Relaxed point defects in BaSrTiO4 (P4/nmm)

Each is one defect in a periodic cell, named by the atoms that it adds and removes. Nearby atoms may have rearranged, and its site needn't be the most stable one. Unless it was free, the lattice is the bulk crystal's, which may come from another functional.

O in place of one Ti atom (Ba16O65Sr16Ti15, charge -3, atomic moments summing to 0.9 μB), loosely relaxed in r2SCAN:
112
Lattice="7.8996 7.8996 0 -7.8996 7.8996 0 0 0 12.972" pbc="T T T"
O 0.983 0.984 0.888
O 4.933 4.935 1.325
O 0.977 4.954 1.322
O -2.946 8.877 1.321
O 0.982 8.884 1.283
O 4.917 8.893 1.321
O 0.994 12.816 1.322
O -2.968 4.934 1.361
Ba -1.011 6.888 1.417
Ba 2.952 6.92 1.397
Ba -0.983 10.854 1.397
Ba 2.977 10.876 1.418
Ba -0.871 2.843 1.494
Ba 2.813 2.812 1.485
Ba -5.058 7.03 1.494
Ba 7.053 7.053 1.483
Ti 4.935 4.936 3.267
O 2.98 4.969 3.348
O 0.982 6.95 3.343
O 4.9 6.889 3.348
O -0.951 8.883 3.342
Ti 0.984 8.884 3.348
O 2.918 8.885 3.343
O 0.984 10.82 3.342
O -2.931 10.88 3.349
O -1.012 12.801 3.347
O 1.002 3.116 3.449
Ti -2.965 4.935 3.399
O -0.998 4.95 3.405
Ti 0.984 4.921 3.387
O -2.948 6.902 3.404
O -4.784 8.9 3.448
Ti -2.981 8.884 3.388
Ti 4.949 8.887 3.388
O 6.753 8.868 3.446
O 4.915 10.867 3.404
Ti 0.986 12.849 3.387
O 2.966 12.818 3.405
O 0.965 14.653 3.447
Sr -0.894 2.864 5.082
Sr 3.091 3.09 5.082
Sr 6.778 6.78 5.082
Sr -0.967 6.933 5.127
Sr 2.935 6.933 5.118
Sr -5.036 7.005 5.082
Sr -0.969 10.836 5.118
Sr 2.934 10.834 5.127
O -2.966 4.933 5.349
O 4.933 4.935 5.337
O 1.023 5.073 5.366
O 4.797 8.844 5.366
O -2.828 8.923 5.366
O 0.982 8.884 5.356
O 0.943 12.696 5.366
O -7.375 8.403 5.645
O 1.445 1.475 5.661
O -0.981 2.948 7.593
O 3.032 3.031 7.615
O -4.946 6.918 7.593
O -0.981 6.916 7.612
O 2.955 6.918 7.622
O -0.98 10.851 7.622
O 2.958 10.855 7.611
O -1.052 14.743 7.613
Sr -2.97 4.93 7.752
Sr 0.991 4.935 7.775
Sr 4.93 4.931 7.777
Sr -2.964 8.892 7.775
Sr 0.979 8.88 7.775
Sr 4.925 8.87 7.775
Sr 0.969 12.825 7.775
Sr 0.978 0.976 8.022
O -2.964 2.967 9.545
O 0.997 2.99 9.537
O -4.93 4.934 9.545
O -0.997 4.935 9.543
O -2.961 6.899 9.544
O -4.908 8.894 9.537
O 6.875 8.873 9.54
O 0.978 14.772 9.54
Ti -1.026 2.983 9.554
Ti 2.976 2.977 9.569
O 2.966 4.95 9.578
Ti -4.919 6.875 9.555
Ti -0.992 6.91 9.559
O 0.983 6.907 9.566
Ti 2.955 6.901 9.57
O 4.922 6.901 9.575
Ti 6.877 6.88 9.57
O -0.99 8.879 9.567
O 2.963 8.89 9.566
Ti 2.947 10.847 9.558
O -2.948 10.863 9.578
Ti -1 10.857 9.57
O 0.993 10.86 9.565
O -0.995 12.819 9.576
O -1.006 2.974 11.533
O 2.98 2.98 11.547
O -4.922 6.892 11.533
O 6.889 6.888 11.546
Ba -6.916 8.881 11.45
Ba -2.965 4.933 11.603
Ba 0.977 4.914 11.583
Ba 4.933 4.932 11.601
O -0.996 6.903 11.561
O 2.953 6.917 11.573
Ba -2.987 8.879 11.583
Ba 0.985 8.883 11.569
Ba 4.948 8.886 11.583
O -0.98 10.851 11.573
O 2.968 10.868 11.561
Ba 0.985 12.849 11.584
